Relaxed surfaces of ThP2O7 (P212121)

Miller indices refer to the conventional cell with roughly a = 8.8 Å, b = 8.9 Å, c = 9.0 Å. A slab's termination, or an adsorbate's site, needn't be the most stable one. Unless it was free, the lattice is the bulk crystal's, which may come from another functional.

A (010) slab (56 O, 16 P and 8 Th atoms), relaxed in r2SCAN with the first 44 atoms held:
80
Lattice="8.766 0 0 0 8.9545 0 0 0 33.5415" pbc="T T F"
O 5.792 1.462 12.247
O 2.587 6.515 12.309
O 1.796 2.038 12.359
O 7.357 5.939 12.421
P 3.091 5.97 13.631
P 5.767 1.203 13.739
O 4.603 5.973 13.732
O 2.513 4.604 13.944
O 6.017 8.698 14.071
O 7.031 1.993 14.307
O 4.507 1.747 14.382
Th 6.679 6.541 14.519
Th 2.296 2.414 14.585
O 0.124 7.207 14.723
O 2.648 6.962 14.797
O 1.634 0.256 15.034
O 6.896 4.351 15.161
O 0.22 2.981 15.373
P 1.384 7.752 15.366
P 7.474 2.985 15.474
O 2.974 3.015 16.683
O 6.179 6.916 16.746
O 6.97 2.439 16.796
O 1.409 7.493 16.858
P 5.675 7.462 18.068
P 2.999 3.275 18.176
O 4.163 7.459 18.168
O 6.253 8.828 18.381
O 2.749 4.734 18.508
O 1.735 2.484 18.744
O 4.259 2.73 18.818
Th 6.47 2.063 19.022
Th 2.087 6.891 18.956
O 8.642 6.225 19.16
O 6.118 6.47 19.234
O 7.132 4.221 19.47
O 1.87 0.127 19.598
O 8.546 1.496 19.81
P 7.382 5.68 19.803
P 1.292 1.492 19.911
O 5.792 1.462 21.12
O 1.796 2.038 21.232
O 2.587 6.515 21.183
O 7.357 5.939 21.295
O 6.155 7.263 8.071
O 4.377 3.063 8.882
P 5.678 7.918 9.284
O 6.041 0.457 9.473
O 4.151 7.787 9.603
O 2.801 4.95 9.662
O 2.126 2.592 9.931
P 3.402 3.57 9.938
Th 2.145 7.068 10.198
Th 6.216 2.523 10.316
O 6.874 4.744 10.27
O 8.722 6.455 10.363
O 1.501 0.273 10.592
O 6.321 7.22 10.628
O 8.571 2.141 10.748
P 7.344 6.047 10.9
P 1.253 1.741 10.967
O 4.163 3.469 11.252
O 0.22 7.946 22.289
P 5.806 1.569 22.641
P 3.13 6.218 22.575
O 4.578 6.618 22.793
O 6.828 2.743 22.914
O 2.882 4.75 22.95
O 4.427 1.978 23.178
Th 6.933 7 23.226
O 6.275 0.266 23.271
Th 2.238 2.59 23.343
O 2.257 7.07 23.61
P 0.981 8.048 23.603
O 1.582 0.473 23.879
O 0.232 3.31 23.938
O 7.109 4.934 24.068
P 7.471 3.441 24.257
O 0.006 7.54 24.659
O 6.994 2.786 25.47

A (001) slab (56 O, 16 P and 8 Th atoms), relaxed in r2SCAN with the first 44 atoms held:
80
Lattice="8.766 0 0 0 8.8734 0 0 0 34.0417" pbc="T T F"
O 2.749 1.737 12.287
O 2.513 6.046 12.417
O 6.896 7.264 12.67
O 7.132 2.7 12.8
P 2.999 1.405 13.746
O 0.22 7.476 14.039
P 7.474 7.577 14.036
O 2.974 8.786 14.005
O 4.259 2.048 14.291
O 1.735 1.973 14.536
O 6.97 0.025 14.582
Th 2.296 6.688 14.607
Th 6.47 2.251 14.957
O 1.796 4.462 14.983
O 7.031 6.41 15.028
O 4.507 6.484 15.273
O 8.546 3.039 15.525
P 1.292 3.14 15.529
O 5.792 4.349 15.559
P 5.767 5.842 15.818
O 1.634 7.136 16.764
O 1.87 2.827 16.894
O 6.253 1.61 17.147
O 6.017 6.174 17.277
P 1.384 7.468 18.223
O 1.409 0.087 18.483
P 5.675 1.297 18.513
O 4.163 1.398 18.517
O 0.124 6.826 18.768
O 2.648 6.9 19.014
Th 2.087 2.185 19.084
O 6.179 8.849 19.059
Th 6.679 6.622 19.435
O 6.118 2.463 19.505
O 2.587 4.412 19.46
O 8.642 2.389 19.751
O 7.357 4.524 20.036
P 3.091 5.734 20.006
O 4.603 5.834 20.002
P 7.382 3.032 20.296
O 2.749 1.737 21.242
O 2.513 6.046 21.372
O 6.896 7.264 21.625
O 7.132 2.7 21.754
O 1.186 7.092 7.849
O 6.337 1.619 8.226
P 1.155 7.492 9.248
P 5.61 1.201 9.419
O 4.088 1.522 9.482
O 1.334 0.125 9.576
O 5.797 8.591 9.871
O 2.434 6.886 10.058
O 8.686 7.001 10.061
Th 2.059 2.115 10.184
O 2.415 4.389 10.499
Th 6.568 6.601 10.55
O 6.109 2.02 10.743
O 8.633 2.439 10.791
O 7.042 4.369 10.9
O 4.463 5.811 10.864
P 2.942 5.737 10.986
P 7.274 2.912 11.298
P 2.891 1.525 22.744
O 2.659 0.068 23.142
P 7.325 7.573 23.056
O 0.08 7.5 23.177
O 4.25 1.998 23.25
O 1.726 2.417 23.299
O 6.798 0.048 23.542
Th 2.185 6.71 23.492
Th 6.442 2.322 23.858
O 4.303 6.31 23.981
O 6.817 6.424 23.984
O 1.414 4.719 24.171
O 5.717 4.311 24.466
O 8.471 2.914 24.559
P 1.227 3.235 24.623
P 5.538 5.819 24.793
O 1.954 2.818 25.816
O 5.569 6.218 26.192

A (100) slab (56 O, 16 P and 8 Th atoms), relaxed in r2SCAN with the first 44 atoms held:
80
Lattice="8.8734 0 0 0 8.9545 0 0 0 33.5915" pbc="T T F"
O 1.398 1.496 12.193
O 2.048 6.225 12.289
O 6.484 7.207 12.536
O 5.834 2.981 12.632
P 1.297 1.492 13.704
O 4.349 7.493 13.822
P 5.842 7.752 13.797
O 6.174 0.256 14.046
O 2.463 2.484 14.148
O 8.849 2.038 14.209
O 1.61 0.127 14.283
Th 2.251 6.891 14.5
Th 6.622 2.414 14.709
O 7.264 4.604 14.925
O 0.025 6.515 14.999
O 6.41 6.962 15.06
O 2.7 4.734 15.162
O 4.524 3.015 15.387
P 3.032 3.275 15.412
P 7.577 5.97 15.504
O 3.039 7.459 16.576
O 2.389 2.73 16.672
O 6.826 1.747 16.919
O 7.476 5.973 17.015
P 3.14 7.462 18.087
P 7.468 1.203 18.18
O 0.087 1.462 18.205
O 7.136 8.698 18.429
O 1.973 6.47 18.531
O 4.462 6.916 18.592
O 2.827 8.828 18.666
Th 2.185 2.063 18.883
Th 6.688 6.541 19.092
O 6.046 4.351 19.308
O 6.9 1.993 19.443
O 4.412 2.439 19.382
O 1.737 4.221 19.545
P 1.405 5.68 19.795
O 8.786 5.939 19.77
P 5.734 2.985 19.887
O 1.398 1.496 20.959
O 2.048 6.225 21.055
O 6.484 7.207 21.302
O 5.834 2.981 21.398
O 3.448 7.565 7.869
O 6.795 1.678 8.203
P 3.34 7.552 9.322
P 7.521 1.223 9.384
O 0.159 1.598 9.467
O 2.204 6.471 9.756
O 7.405 8.664 9.752
O 2.863 8.874 9.984
O 4.607 7.084 10.093
Th 2.223 2.027 10.195
Th 6.748 6.62 10.391
O 4.452 2.548 10.575
O 6.214 4.366 10.562
O 6.928 1.927 10.746
O 1.815 4.232 10.73
O 0.025 5.993 10.802
P 1.523 5.716 10.95
P 5.816 2.992 11.106
P 1.379 1.486 22.485
P 5.96 7.715 22.642
O 2.491 2.55 22.845
O 4.462 7.439 22.79
O 6.252 0.245 22.862
O 1.777 0.111 23.029
O 0.016 1.929 23.017
Th 2.311 6.812 23.2
Th 6.66 2.45 23.396
O 0.17 6.348 23.498
O 7.3 4.558 23.607
O 2.968 4.768 23.839
O 6.641 6.961 23.836
O 4.595 2.879 24.124
P 3.084 3.254 24.208
P 7.777 5.88 24.269
O 2.359 2.8 25.389
O 7.885 5.867 25.722
